Relaxed structures from a DFT study of the gas-phase oxidative addition Pt(PF3)3 + HCl → PtHCl(PF3)3

They can include metastable forms and fragments. Learned potentials proposed many of the starting structures.

A free molecule (1 Cl, 9 F, 1 H, 3 P and 1 Pt atoms, singlet), relaxed in ωB97X-D3(BJ):
15
pbc="F F F"
Pt -0.041 0.02 -0.07
Cl 1.183 -0.606 1.902
F 1.966 2.571 0.398
P 1.61 1.448 -0.611
F 1.468 2.3 -1.904
F 3.034 0.875 -0.838
F -3.006 1.312 0.554
P -1.739 0.716 1.231
F -2.415 -0.317 2.172
F -1.456 1.832 2.271
F 1.427 -2.763 -1.009
P 0.037 -2.116 -0.771
F -0.652 -2.487 -2.115
F -0.579 -3.209 0.142
H -0.837 0.426 -1.352
